Relaxed structures: SrRhO6At

Films of SrRhO6At with (11-20) faces were cut to different thicknesses. Each has the bulk's composition, and bare surfaces. Indices refer to the conventional cell of the ordered crystal (P312). The in-plane lattice was held at the bulk's, and all atoms relaxed.

SrRhO6At (P312), relaxed in PBEsol (VASP):
{"group": "P312", "cell": {"a": 5.367, "c": 5.314}, "sites": [["At", "1f", "2/3", "1/3", 0.5], ["O", "6l", 0.0163, 0.3745, 0.7065], ["Rh", "1d", "1/3", "2/3", 0.5], ["Sr", "1a", 0, 0, 0]]}

SrRhO6At (P312), relaxed in SCAN+rVV10 (VASP):
{"group": "P312", "cell": {"a": 5.35, "c": 5.321}, "sites": [["At", "1f", "2/3", "1/3", 0.5], ["O", "6l", 0.0122, 0.3728, 0.7072], ["Rh", "1d", "1/3", "2/3", 0.5], ["Sr", "1a", 0, 0, 0]]}

The (11-20) surface of SrRhO6At (P312), 5.4 Å film, relaxed in HSE06 (VASP):
18
Lattice="5.4263 0 0 0 9.1747 0 0 0 17.781" pbc="T T F"
O 4.446 6.32 6.75
O 3.865 2.683 6.862
At 3.145 7.647 7.141
O 4.375 0.024 7.337
O 1.837 0.324 7.742
Rh 3.17 1.531 7.996
Sr 5.21 4.424 8.116
O 1.571 6.238 8.116
O 1.944 2.921 8.688
O 3.482 7.508 9.093
O 3.855 1.65 9.665
Sr 0.216 9.012 9.665
Rh 2.256 6.118 9.785
O 3.589 4.911 10.039
O 1.051 4.612 10.444
At 2.281 3.06 10.64
O 1.562 7.271 10.919
O 0.98 1.732 11.031

The (11-20) surface of SrRhO6At (P312), 5.4 Å film, relaxed in PBEsol (VASP):
18
Lattice="5.3143 0 0 0 9.2955 0 0 0 17.781" pbc="T T F"
O 3.904 2.682 6.849
O 4.369 6.395 6.78
At 3.048 7.758 7.131
O 4.335 0.015 7.37
O 1.791 0.361 7.715
Rh 3.15 1.55 7.994
Sr 5.083 4.464 8.117
O 1.5 6.317 8.102
O 1.962 2.992 8.633
O 3.353 7.64 9.148
O 3.814 1.669 9.68
Sr 0.231 9.112 9.664
Rh 2.165 6.198 9.787
O 3.523 5.008 10.066
O 0.979 4.663 10.411
At 2.266 3.11 10.65
O 1.41 7.33 10.932
O 0.945 1.748 11.001

The (11-20) surface of SrRhO6At (P312), 5.4 Å film, relaxed in r2SCAN (VASP):
18
Lattice="5.3799 0 0 0 9.2728 0 0 0 17.781" pbc="T T F"
O 3.912 2.678 6.798
O 4.357 6.357 6.807
At 3.065 7.732 7.141
O 4.358 9.263 7.333
O 1.807 0.372 7.723
Rh 3.184 1.554 7.968
Sr 5.153 4.434 8.127
O 1.481 6.332 8.141
O 2.003 3.005 8.642
O 3.377 7.642 9.14
O 3.899 1.695 9.64
Sr 0.227 9.07 9.654
Rh 2.196 6.191 9.813
O 3.573 5.008 10.058
O 1.022 4.627 10.448
At 2.315 3.095 10.64
O 1.023 1.721 10.974
O 1.468 7.314 10.983

The (11-20) surface of SrRhO6At (P312), 5.4 Å film, relaxed in SCAN+rVV10 (VASP):
18
Lattice="5.3207 0 0 0 9.2664 0 0 0 17.781" pbc="T T F"
O 3.875 2.667 6.771
O 4.3 6.344 6.819
At 3.006 7.724 7.144
O 4.308 9.253 7.325
O 1.759 0.397 7.714
Rh 3.151 1.555 7.949
Sr 5.087 4.408 8.131
O 1.428 6.329 8.175
O 2 3.022 8.626
O 3.321 7.655 9.155
O 3.892 1.696 9.606
Sr 0.233 9.041 9.65
Rh 2.17 6.189 9.832
O 3.561 5.03 10.067
O 1.013 4.62 10.456
At 2.315 3.09 10.637
O 1.021 1.71 10.962
O 1.446 7.3 11.01
